Relaxed surfaces of CsNb16Si4Te16 (I4/m)

Miller indices refer to the conventional cell with roughly a = 14.7 Å, c = 9.7 Å. A slab's termination, or an adsorbate's site, needn't be the most stable one. Unless it was free, the lattice is the bulk crystal's, which may come from another functional.

A (100) slab (3 Cs, 48 Nb, 12 Si and 48 Te atoms), relaxed in r2SCAN+rVV10 with the first 29 atoms held:
111
Lattice="9.6892 0 0 0 14.704 0 0 0 38.6306" pbc="T T F"
Nb 0 6.641 17.123
Nb 4.845 6.643 17.124
Nb 2.418 8.412 17.263
Nb 7.271 8.412 17.263
Te 0 3.829 17.525
Te 4.845 3.836 17.532
Te 2.422 11.125 18.108
Te 7.267 11.125 18.108
Nb 2.427 5.3 18.255
Nb 7.263 5.3 18.255
Nb 0 9.543 18.606
Nb 4.845 9.544 18.604
Cs 0 0 19.315
Si 1.211 7.352 19.315
Si 3.633 7.352 19.315
Si 6.056 7.352 19.315
Si 8.478 7.352 19.315
Nb 0 5.16 20.025
Nb 4.845 5.16 20.026
Nb 2.427 9.404 20.376
Nb 7.263 9.404 20.376
Te 2.422 3.579 20.523
Te 7.267 3.579 20.523
Te 0 10.875 21.106
Te 4.845 10.868 21.098
Nb 2.418 6.292 21.367
Nb 7.271 6.292 21.367
Nb 0 8.063 21.507
Nb 4.845 8.061 21.507
Te 2.423 13.537 8.095
Te 7.267 13.537 8.095
Te 0 1.845 8.373
Te 4.845 1.839 8.372
Nb 0 14.019 9.658
Nb 4.845 14.014 9.659
Nb 2.424 1.08 9.825
Nb 7.266 1.08 9.825
Te 0 11.201 10.022
Te 4.845 11.186 10.019
Te 2.426 3.79 10.713
Te 7.263 3.79 10.713
Nb 2.419 12.657 10.791
Nb 7.27 12.657 10.791
Nb 0 2.198 11.186
Nb 4.845 2.197 11.185
Si 1.211 14.699 11.863
Si 3.633 14.699 11.863
Si 6.056 14.699 11.863
Si 8.478 14.699 11.863
Cs 4.845 7.299 12.439
Nb 0 12.494 12.545
Nb 4.845 12.494 12.543
Nb 2.418 2.036 12.951
Nb 7.271 2.036 12.951
Te 2.423 10.908 13.044
Te 7.267 10.908 13.044
Te 0 3.488 13.705
Te 4.845 3.488 13.717
Nb 2.426 13.614 13.904
Nb 7.263 13.614 13.904
Nb 0 0.676 14.064
Nb 4.845 0.676 14.065
Te 0 12.866 15.366
Te 4.845 12.872 15.357
Te 2.422 6.141 15.541
Te 7.267 6.141 15.541
Te 2.421 1.156 15.657
Te 7.268 1.156 15.657
Te 0 9.137 15.798
Te 4.845 9.16 15.803
Te 4.845 5.544 22.828
Te 0 5.567 22.833
Te 2.421 13.548 22.974
Te 7.268 13.548 22.974
Te 2.422 8.563 23.089
Te 7.267 8.563 23.089
Te 0 1.838 23.264
Te 4.845 1.832 23.273
Nb 0 14.028 24.567
Nb 4.845 14.027 24.566
Nb 2.426 1.09 24.726
Nb 7.263 1.09 24.726
Te 0 11.216 24.926
Te 4.845 11.216 24.914
Te 2.423 3.796 25.587
Te 7.267 3.796 25.587
Nb 2.418 12.668 25.679
Nb 7.271 12.668 25.679
Nb 0 2.21 26.085
Nb 4.845 2.21 26.087
Cs 4.845 7.405 26.192
Si 1.211 0.005 26.767
Si 3.633 0.005 26.768
Si 6.056 0.005 26.768
Si 8.478 0.005 26.767
Nb 0 12.506 27.445
Nb 4.845 12.507 27.445
Nb 2.419 2.047 27.84
Nb 7.27 2.047 27.84
Te 2.426 10.914 27.917
Te 7.263 10.914 27.917
Te 0 3.503 28.609
Te 4.845 3.518 28.612
Nb 2.424 13.624 28.805
Nb 7.266 13.624 28.805
Nb 0 0.685 28.973
Nb 4.845 0.69 28.972
Te 0 12.859 30.258
Te 4.845 12.865 30.258
Te 2.423 1.167 30.535
Te 7.267 1.167 30.535

A (130) slab (3 Cs, 48 Nb, 12 Si and 48 Te atoms), relaxed in r2SCAN+rVV10 with the first 66 atoms held:
111
Lattice="9.6892 0 0 4.8446 23.249 0 0 0 33.4957" pbc="T T F"
Te 4.845 1.583 12.683
Te 9.689 1.574 12.678
Te 4.845 7.56 12.84
Te 9.689 7.554 12.849
Nb 4.845 19.069 13.466
Nb 9.689 19.069 13.464
Te 2.423 4.636 13.55
Te 7.266 4.636 13.55
Nb 4.845 22.29 13.953
Nb 9.689 22.292 13.953
Te 2.422 10.173 14.409
Te 7.267 10.173 14.409
Cs 9.689 13.949 14.423
Te 7.267 17.726 14.437
Te 12.111 17.726 14.437
Nb 7.271 20.567 14.38
Nb 12.107 20.567 14.38
Nb 2.418 7.332 14.466
Nb 7.271 7.332 14.466
Nb 4.845 5.609 14.893
Nb 9.689 5.607 14.893
Te 2.422 0.014 15.296
Te 7.267 0.014 15.296
Nb 4.845 8.829 15.38
Nb 9.689 8.829 15.382
Te 4.845 20.339 16.006
Te 9.689 20.345 15.997
Te 4.845 3.075 16.168
Te 9.689 3.067 16.163
Nb 2.427 4.693 16.391
Nb 7.263 4.693 16.391
Si 3.633 6.975 16.748
Si 6.056 6.975 16.748
Si 8.478 6.975 16.748
Si 10.901 6.975 16.748
Nb 2.427 9.257 17.105
Nb 7.263 9.257 17.105
Te 4.845 10.874 17.327
Te 9.689 10.883 17.333
Te 4.845 16.854 17.498
Te 9.689 16.859 17.49
Nb 4.845 5.12 18.115
Nb 9.689 5.12 18.114
Te 7.267 13.936 18.2
Te 12.111 13.936 18.2
Nb 4.845 8.341 18.603
Nb 9.689 8.342 18.603
Nb 2.418 6.618 19.03
Nb 7.271 6.618 19.03
Cs 0 0 19.073
Te 2.422 3.777 19.086
Te 7.267 3.777 19.086
Nb 7.263 16.631 19.116
Nb 12.116 16.631 19.116
Te 7.266 19.472 19.059
Te 12.112 19.472 19.059
Nb 4.845 14.907 19.543
Nb 9.689 14.908 19.543
Te 2.423 9.313 19.946
Te 7.266 9.313 19.946
Nb 4.845 18.129 20.032
Nb 9.689 18.129 20.03
Te 9.689 6.395 20.647
Te 4.845 6.39 20.656
Te 4.845 12.366 20.813
Te 9.689 12.375 20.818
Te 4.845 21.528 8.187
Te 9.689 21.519 8.188
Te 7.267 18.593 8.911
Te 12.112 18.593 8.911
Te 2.427 0.886 9.758
Te 7.262 0.886 9.758
Nb 7.269 21.281 9.813
Nb 12.11 21.281 9.813
Nb 4.845 19.561 10.234
Nb 9.689 19.556 10.236
Cs 4.845 4.404 10.426
Nb 4.845 22.78 10.73
Nb 9.689 22.777 10.729
Te 4.845 17.019 11.501
Te 9.689 17.001 11.501
Nb 7.263 18.649 11.747
Nb 12.116 18.649 11.747
Si 6.055 20.925 12.097
Si 8.477 20.925 12.096
Si 10.901 20.925 12.096
Si 13.323 20.925 12.097
Nb 7.261 23.208 12.451
Nb 12.117 23.208 12.451
Nb 7.268 13.991 21.043
Nb 12.11 13.991 21.043
Si 3.633 16.274 21.402
Si 6.056 16.274 21.402
Si 8.478 16.273 21.401
Si 10.9 16.273 21.401
Nb 7.271 18.554 21.747
Nb 12.108 18.554 21.747
Te 4.845 20.205 21.986
Te 9.689 20.187 21.985
Nb 4.845 14.419 22.768
Nb 9.689 14.422 22.77
Nb 9.689 17.648 23.26
Nb 4.845 17.653 23.258
Te 7.266 13.091 23.732
Te 12.113 13.091 23.732
Nb 7.266 15.931 23.681
Nb 12.112 15.931 23.681
Te 7.266 18.622 24.58
Te 12.112 18.622 24.58
Te 4.845 15.689 25.303
Te 9.689 15.686 25.307

A (310) slab (3 Cs, 48 Nb, 12 Si and 48 Te atoms), relaxed in r2SCAN+rVV10 with the first 62 atoms held:
111
Lattice="9.6892 0 0 4.8446 23.249 0 0 0 33.6025" pbc="T T F"
Te 7.267 16.322 12.84
Te 12.111 16.322 12.84
Nb 2.427 0.67 13.763
Nb 7.263 0.67 13.763
Nb 2.418 3.936 13.806
Nb 7.271 3.936 13.806
Te 4.845 13.499 13.989
Te 9.689 13.503 13.998
Te 4.845 19.078 14.03
Te 9.689 19.087 14.026
Nb 4.845 2.306 14.456
Nb 9.689 2.305 14.455
Cs 4.845 9.3 14.476
Nb 4.845 16.293 14.497
Nb 9.689 16.294 14.498
Te 4.845 22.761 14.927
Te 9.689 22.771 14.923
Te 4.845 5.1 14.964
Te 9.689 5.097 14.955
Nb 7.271 14.663 15.146
Nb 12.107 14.663 15.146
Nb 7.263 17.929 15.19
Nb 12.116 17.929 15.19
Te 2.422 2.277 16.113
Te 7.267 2.277 16.113
Te 7.266 12.313 16.753
Te 12.112 12.313 16.753
Nb 4.845 13.971 16.781
Nb 9.689 13.97 16.782
Si 3.633 16.274 16.801
Si 6.056 16.274 16.801
Si 8.478 16.274 16.801
Si 10.901 16.274 16.801
Nb 4.845 18.578 16.821
Nb 9.689 18.579 16.82
Te 7.266 20.236 16.849
Te 12.112 20.236 16.849
Te 2.423 7.023 17.49
Te 7.266 7.023 17.49
Nb 7.263 14.619 18.413
Nb 12.116 14.619 18.413
Nb 7.271 17.886 18.456
Nb 12.107 17.886 18.456
Te 4.845 4.203 18.648
Te 9.689 4.199 18.638
Te 4.845 9.787 18.676
Te 9.689 9.778 18.679
Cs 0 0 19.126
Nb 4.845 6.995 19.148
Nb 9.689 6.994 19.147
Nb 4.845 16.255 19.106
Nb 9.689 16.254 19.105
Te 4.845 13.471 19.573
Te 9.689 13.462 19.577
Te 4.845 19.05 19.614
Te 9.689 19.046 19.605
Nb 2.427 5.363 19.796
Nb 7.263 5.363 19.796
Nb 2.418 8.63 19.84
Nb 7.271 8.63 19.84
Te 7.267 16.226 20.763
Te 12.111 16.226 20.763
Te 2.422 2.371 8.203
Te 7.267 2.371 8.203
Te 4.845 22.807 9.326
Te 9.689 22.799 9.31
Te 4.845 5.148 9.38
Te 9.689 5.153 9.382
Nb 4.845 2.35 9.84
Nb 9.689 2.353 9.841
Cs 9.689 18.993 10.409
Nb 2.418 0.715 10.505
Nb 7.271 0.715 10.505
Nb 2.424 3.982 10.537
Nb 7.266 3.982 10.537
Nb 4.845 0.027 12.124
Nb 9.689 0.023 12.125
Te 7.265 21.612 12.115
Te 12.114 21.612 12.115
Si 1.211 2.328 12.151
Si 3.633 2.33 12.15
Si 6.056 2.33 12.15
Si 8.478 2.328 12.151
Nb 4.845 4.63 12.169
Nb 9.689 4.63 12.17
Te 2.426 6.293 12.207
Te 7.264 6.293 12.207
Te 2.419 3.001 21.386
Te 7.27 3.001 21.386
Nb 4.845 4.666 21.43
Nb 9.689 4.667 21.43
Si 3.633 6.972 21.454
Si 6.056 6.972 21.454
Si 8.478 6.971 21.454
Si 10.901 6.971 21.454
Nb 4.845 9.278 21.477
Nb 9.689 9.278 21.479
Te 2.423 10.923 21.496
Te 7.266 10.923 21.496
Nb 2.421 5.309 23.062
Nb 7.268 5.309 23.062
Nb 2.423 8.579 23.104
Nb 7.266 8.579 23.104
Nb 4.845 6.937 23.761
Nb 9.689 6.937 23.761
Te 4.845 4.135 24.214
Te 9.689 4.136 24.215
Te 4.845 9.729 24.275
Te 9.689 9.728 24.277
Te 2.423 6.914 25.399
Te 7.266 6.914 25.399

A (101) slab (2 Cs, 32 Nb, 8 Si and 32 Te atoms), relaxed in r2SCAN+rVV10 with the first 44 atoms held:
74
Lattice="11.4706 0 0 2.0461 11.2866 0 0 0 34.5535" pbc="T T F"
Nb 9.901 11.122 12.68
Nb 9.194 6.295 13.179
Te 2.786 7.315 13.275
Si 10.339 8.633 13.301
Nb 12.711 9.688 13.495
Te 11.472 4.664 13.647
Nb 7.831 9.212 13.732
Te 9.915 1.024 14.224
Te 7.694 4.092 14.396
Nb 11.821 7.197 14.899
Te 6.137 0.462 14.976
Nb 6.945 6.723 15.129
Si 9.316 7.779 15.323
Te 5.408 9.096 15.354
Nb 10.465 10.12 15.438
Nb 9.754 5.289 15.943
Te 4.589 5.405 16.281
Te 13.02 9.299 16.389
Nb 7.855 9.415 16.726
Nb 7.144 4.584 17.232
Te 12.201 5.607 17.316
Si 8.293 6.925 17.346
Nb 10.664 7.98 17.54
Te 9.426 2.955 17.693
Nb 5.788 7.507 17.77
Te 9.915 10.612 18.273
Te 5.648 2.393 18.445
Nb 9.778 5.491 18.937
Te 6.137 10.04 19.022
Nb 4.898 5.016 19.174
Si 7.27 6.071 19.368
Te 3.353 7.389 19.395
Nb 8.415 8.408 19.49
Nb 7.708 3.581 19.99
Te 2.543 3.696 20.327
Cs 0 0 20.38
Te 10.974 7.59 20.433
Nb 5.808 7.705 20.77
Nb 5.101 2.878 21.27
Te 10.164 3.898 21.365
Si 6.247 5.216 21.391
Nb 8.619 6.271 21.586
Te 7.38 1.247 21.738
Nb 3.739 5.795 21.823
Te 8.994 9.048 7.982
Te 2.098 6.702 9.312
Nb 11.092 7.894 9.305
Nb 9.717 10.882 9.88
Te 9.701 5.751 10.365
Te 8.368 2.141 10.652
Nb 2.34 8.826 11.031
Nb 9.018 8.458 11.098
Si 11.444 9.579 11.11
Te 7.359 10.815 11.339
Nb 10.369 0.518 11.595
Nb 11.778 7.046 11.884
Te 3.583 11.106 11.939
Te 6.621 7.115 12.224
Cs 4.099 3.346 12.947
Te 7.873 8.899 22.316
Te 3.6 0.752 22.488
Nb 7.721 3.761 22.995
Te 4.09 8.298 23.116
Nb 2.913 3.369 23.204
Si 5.255 4.382 23.353
Te 1.383 5.687 23.445
Nb 6.377 6.691 23.547
Nb 5.66 1.935 23.993
Te 8.895 5.832 24.509
Nb 3.824 5.948 24.784
Te 8.079 2.216 25.371
Si 4.211 3.503 25.406
Nb 6.536 4.552 25.566
Te 5.83 7.159 26.312

A (101) slab (3 Cs, 48 Nb, 12 Si and 48 Te atoms), relaxed in r2SCAN+rVV10 with the first 44 atoms held:
111
Lattice="11.4706 0 0 2.0461 11.2866 0 0 0 42.6441" pbc="T T F"
Nb 7.855 9.415 16.726
Nb 7.144 4.584 17.232
Te 12.201 5.607 17.316
Si 8.293 6.925 17.346
Nb 10.664 7.98 17.54
Te 9.426 2.955 17.693
Nb 5.788 7.507 17.77
Te 9.915 10.612 18.273
Te 5.648 2.393 18.445
Nb 9.778 5.491 18.937
Te 6.137 10.04 19.022
Nb 4.898 5.016 19.174
Si 7.27 6.071 19.368
Te 3.353 7.389 19.395
Nb 8.415 8.408 19.49
Nb 7.708 3.581 19.99
Te 2.543 3.696 20.327
Cs 0 0 20.38
Te 10.974 7.59 20.433
Nb 5.808 7.705 20.77
Nb 5.101 2.878 21.27
Te 10.164 3.898 21.365
Si 6.247 5.216 21.391
Nb 8.619 6.271 21.586
Te 7.38 1.247 21.738
Nb 3.739 5.795 21.823
Te 7.869 8.894 22.314
Te 3.602 0.675 22.487
Nb 7.728 3.78 22.989
Te 4.091 8.332 23.066
Nb 2.853 3.306 23.219
Si 5.224 4.362 23.414
Te 1.316 5.679 23.444
Nb 6.373 6.703 23.528
Nb 5.662 1.872 24.034
Te 0.497 1.988 24.371
Te 8.927 5.882 24.479
Nb 3.763 5.998 24.816
Nb 3.052 1.167 25.322
Te 8.108 2.19 25.406
Si 4.201 3.507 25.437
Nb 6.572 4.563 25.631
Te 7.38 10.824 25.784
Nb 1.696 4.09 25.861
Te 9.098 9.109 7.971
Nb 11.174 7.936 9.315
Te 2.177 6.736 9.358
Nb 9.789 10.926 9.898
Te 9.758 5.794 10.346
Te 8.428 2.176 10.713
Nb 9.069 8.489 11.089
Nb 2.408 8.834 11.109
Si 11.515 9.618 11.116
Te 7.409 10.839 11.323
Nb 10.411 0.562 11.71
Nb 11.825 7.071 11.902
Te 3.62 11.123 12.048
Te 6.648 7.141 12.205
Nb 9.941 11.118 12.696
Cs 4.115 3.34 12.951
Nb 9.22 6.335 13.162
Si 10.373 8.663 13.283
Te 2.822 7.293 13.37
Nb 12.703 9.702 13.512
Te 11.491 4.661 13.614
Nb 7.867 9.223 13.724
Te 9.91 1.058 14.371
Te 7.716 4.105 14.368
Nb 11.82 7.211 14.89
Te 6.134 0.475 14.994
Nb 6.951 6.732 15.125
Si 9.324 7.783 15.316
Te 5.415 9.108 15.335
Nb 10.466 10.112 15.44
Nb 9.752 5.292 15.945
Te 4.588 5.41 16.287
Te 13.027 9.3 16.418
Te 5.824 7.196 26.364
Te 3.57 10.276 26.529
Nb 5.686 2.068 27.023
Te 2.054 6.622 27.122
Nb 0.798 1.616 27.28
Si 3.18 2.652 27.462
Te 10.74 4.004 27.495
Nb 4.333 4.987 27.578
Cs 9.611 7.928 27.963
Nb 3.591 0.156 28.086
Te 9.882 0.334 28.487
Te 6.883 4.156 28.523
Nb 1.732 4.289 28.88
Te 6.066 0.44 29.449
Nb 3.007 10.767 29.37
Si 2.155 1.805 29.48
Nb 4.531 2.828 29.685
Nb 11.118 2.417 29.948
Te 5.232 9.099 29.852
Te 3.811 5.47 30.412
Te 12.961 8.652 30.598
Nb 3.611 0.331 31.078
Te 11.506 4.91 31.234
Nb 12.313 11.275 31.339
Si 1.154 0.979 31.454
Te 8.764 2.329 31.578
Nb 2.307 3.273 31.642
Nb 3.565 9.814 32.101
Te 4.817 2.379 32.599
Nb 11.217 2.561 32.898
Si 0.109 0.115 33.525
Te 6.002 10.062 33.454
Nb 2.447 1.131 33.662
Te 1.779 3.746 34.413

A (123) slab (4 Cs, 64 Nb, 16 Si and 64 Te atoms), relaxed in r2SCAN+rVV10 with the first 62 atoms held:
148
Lattice="11.4706 0 0 -2.0461 31.4994 0 0 0 30.2425" pbc="T T F"
Cs 0 0 12.831
Te 3.601 11.967 12.841
Te 5.823 19.532 12.821
Nb 7.728 4.583 13.128
Te 8.108 25.053 13.119
Si 5.224 5.301 13.193
Te 8.927 7.152 13.327
Te 7.38 1.767 13.356
Nb 6.573 16.908 13.543
Nb 4.323 28.573 13.546
Nb 2.853 4.295 13.569
Nb 3.763 7.425 13.556
Nb 5.662 13.78 13.555
Nb 3.052 24.131 13.573
Te 0.497 14.052 13.786
Te 2.045 19.436 13.755
Si 4.201 15.903 13.918
Nb 1.692 16.621 13.991
Te -0.739 27.649 13.988
Te 3.602 1.661 14.292
Te 5.822 9.246 14.269
Te 8.118 14.758 14.573
Nb 5.686 25.786 14.57
Si 3.178 26.505 14.643
Te 5.334 22.971 14.806
Te 6.882 28.356 14.775
Nb 5.662 3.483 15.005
Nb 6.572 6.613 14.992
Nb 3.055 13.835 15.015
Nb 4.327 18.276 14.988
Nb 0.806 25.5 15.017
Nb 1.716 28.627 15.006
Te 0.497 3.756 15.234
Te 2.044 9.141 15.205
Si 4.201 5.607 15.368
Nb 1.696 6.324 15.433
Te -0.73 17.355 15.442
Cs 9.424 10.908 15.73
Te 1.555 22.875 15.74
Te 3.777 30.44 15.72
Te 8.108 4.461 16.018
Nb 5.682 15.491 16.027
Si 3.178 16.209 16.092
Te 6.881 18.06 16.226
Te 5.334 12.675 16.255
Nb 4.323 7.981 16.445
Nb 4.527 27.816 16.442
Nb 3.052 3.54 16.472
Nb 0.807 15.203 16.468
Nb 1.717 18.333 16.455
Nb 3.616 24.688 16.454
Te -1.55 24.96 16.685
Te -0.001 30.344 16.654
Si 2.154 26.811 16.817
Te 10.731 7.058 16.887
Nb -0.354 27.529 16.89
Te 1.556 12.569 17.191
Te 3.776 20.154 17.168
Nb 5.686 5.195 17.469
Si 3.178 5.913 17.542
Te 6.072 25.666 17.472
Te 6.882 7.764 17.674
Te 3.389 5.834 8.241
Si 7.277 4.683 8.874
Te 2.924 13.508 9.115
Te 4.3 18.661 9.193
Nb 4.939 3.74 9.267
Nb 5.834 6.755 9.255
Te 1.377 27.032 9.669
Nb 3.622 16.06 9.82
Te 5.636 1.116 9.945
Te 7.865 8.556 9.935
Si 5.256 25.9 10.332
Nb 7.64 2.912 10.686
Nb 8.566 5.957 10.678
Nb 2.919 24.947 10.712
Nb 3.803 27.972 10.716
Te 2.573 3.167 10.831
Te 4.162 8.522 10.806
Nb 6.291 17.718 10.84
Cs 0.27 20.516 10.758
Nb 5.006 13.196 10.858
Si 6.223 5.005 11.083
Nb 3.751 5.728 11.078
Te 1.234 16.729 11.084
Te 3.632 22.325 11.392
Te 5.852 29.771 11.409
Te 7.459 12.173 11.541
Te 8.935 17.321 11.5
Si 5.33 15.555 11.573
Te 10.094 3.823 11.679
Nb 7.695 14.888 11.883
Nb 5.101 2.925 12.1
Nb 6.393 7.363 12.083
Nb 2.902 14.62 12.1
Nb 3.781 17.672 12.094
Nb 5.633 24.137 12.15
Nb 6.535 27.161 12.154
Te 0.543 24.353 12.256
Te 2.092 29.72 12.256
Te 1.308 6.453 12.538
Si 4.182 26.211 12.538
Nb 1.716 26.92 12.511
Te 5.335 2.375 17.699
Cs 7.657 21.863 17.812
Nb 0.844 4.933 17.943
Nb 1.757 8.018 17.928
Nb 3.59 14.434 17.915
Nb 4.475 17.489 17.911
Nb 0.979 24.753 17.928
Nb 2.273 29.187 17.907
Nb -0.315 17.213 18.12
Te 8.754 28.291 18.325
Si 2.05 16.544 18.441
Te 9.906 14.787 18.458
Te -0.096 19.929 18.506
Te 1.551 2.222 18.604
Te 3.838 9.909 18.58
Te 6.13 15.353 18.915
Nb 3.609 26.377 18.946
Si 1.149 27.112 18.929
Nb 1.062 14.383 19.172
Nb 2.367 18.904 19.157
Te 3.207 23.573 19.202
Te 4.792 28.933 19.178
Nb 3.608 4.121 19.333
Nb 4.505 7.201 19.335
Nb -1.2 26.171 19.328
Nb -0.274 29.205 19.328
Nb -0.273 6.963 19.582
Si 2.086 6.251 19.909
Te -0.018 9.684 19.94
Te 9.945 4.565 19.993
Te -0.525 23.556 20.074
Te 1.744 31 20.06
Nb 3.767 16.03 20.19
Te 6.144 5.05 20.347
Nb 1.098 4.066 20.595
Nb 2.444 8.633 20.582
Nb 2.431 28.379 20.744
Nb 1.526 25.355 20.752
Te 3.007 13.481 20.872
Te 4.494 18.595 20.858
Si 0.088 27.435 21.139
Nb 3.804 5.727 21.633
Te 3.961 26.277 21.782
Te 3.028 3.192 22.325
Te 4.512 8.277 22.336

A (001) slab (3 Cs, 48 Nb, 12 Si and 48 Te atoms), relaxed in r2SCAN+rVV10 with the first 37 atoms held:
111
Lattice="14.704 0 0 0 14.704 0 0 0 29.7024" pbc="T T F"
Si 7.352 0 13.035
Si 0 7.352 13.035
Nb 9.404 1.06 14.241
Te 3.579 1.207 14.246
Nb 6.292 2.052 14.25
Te 13.497 3.579 14.246
Te 8.559 3.773 14.245
Nb 1.06 5.3 14.241
Te 3.773 6.145 14.245
Nb 12.652 6.292 14.25
Nb 2.052 8.412 14.25
Te 10.931 8.559 14.245
Nb 13.644 9.404 14.241
Te 6.145 10.931 14.245
Te 1.207 11.125 14.246
Nb 8.412 12.652 14.25
Te 11.125 13.497 14.246
Nb 5.3 13.644 14.241
Si 7.352 0 15.456
Si 0 7.352 15.456
Cs 0 0 16.668
Nb 5.16 0.709 16.668
Te 10.875 1.791 16.668
Nb 8.063 2.192 16.668
Te 5.569 3.516 16.668
Te 1.791 3.829 16.668
Nb 13.995 5.16 16.668
Te 11.188 5.569 16.668
Nb 2.192 6.641 16.668
Nb 12.512 8.063 16.668
Te 3.516 9.135 16.668
Nb 0.709 9.543 16.668
Te 12.913 10.875 16.668
Te 9.135 11.188 16.668
Nb 6.641 12.512 16.668
Te 3.829 12.913 16.668
Nb 9.543 13.995 16.668
Si 7.352 0 8.208
Si 0 7.352 8.208
Nb 9.338 1.048 9.442
Te 3.637 1.165 9.42
Nb 6.309 1.986 9.438
Te 13.539 3.637 9.42
Te 8.516 3.735 9.42
Nb 1.048 5.366 9.442
Te 3.735 6.188 9.42
Nb 12.718 6.309 9.438
Nb 1.986 8.395 9.438
Te 10.969 8.516 9.42
Nb 13.656 9.338 9.442
Te 6.188 10.969 9.42
Te 1.165 11.067 9.42
Nb 8.395 12.718 9.438
Te 11.067 13.539 9.42
Nb 5.366 13.656 9.442
Si 7.352 0 10.675
Si 0 7.352 10.675
Cs 7.352 7.352 11.748
Nb 5.158 0.705 11.809
Te 10.852 1.79 11.768
Nb 8.055 2.194 11.813
Te 5.551 3.503 11.771
Te 1.79 3.852 11.768
Nb 13.999 5.158 11.809
Te 11.201 5.551 11.771
Nb 2.194 6.649 11.813
Nb 12.51 8.055 11.813
Te 3.503 9.153 11.771
Nb 0.705 9.546 11.809
Te 12.914 10.852 11.768
Te 9.153 11.201 11.771
Nb 6.649 12.51 11.813
Te 3.852 12.914 11.768
Nb 9.546 13.999 11.809
Si 7.352 0 17.899
Si 0 7.352 17.899
Te 3.538 1.285 19.04
Te 13.419 3.538 19.04
Te 8.641 3.808 19.036
Te 3.808 6.063 19.036
Te 10.896 8.641 19.036
Te 6.063 10.896 19.036
Te 1.285 11.166 19.04
Te 11.166 13.419 19.04
Nb 9.386 1.011 19.101
Nb 6.337 2.035 19.09
Nb 1.011 5.318 19.101
Nb 12.669 6.337 19.09
Nb 2.035 8.367 19.09
Nb 13.693 9.386 19.101
Nb 8.367 12.669 19.09
Nb 5.318 13.693 19.101
Cs 7.352 7.352 20.392
Si 7.352 0 20.519
Si 0 7.352 20.519
Nb 5.104 0.788 21.267
Nb 8.133 2.243 21.271
Nb 13.916 5.104 21.267
Nb 2.243 6.571 21.271
Nb 12.461 8.133 21.271
Nb 0.788 9.6 21.267
Nb 6.571 12.461 21.271
Nb 9.6 13.916 21.267
Te 10.73 1.627 21.892
Te 5.721 3.407 21.879
Te 1.627 3.974 21.892
Te 11.297 5.721 21.879
Te 3.407 8.983 21.879
Te 13.077 10.73 21.892
Te 8.983 11.297 21.879
Te 3.974 13.077 21.892
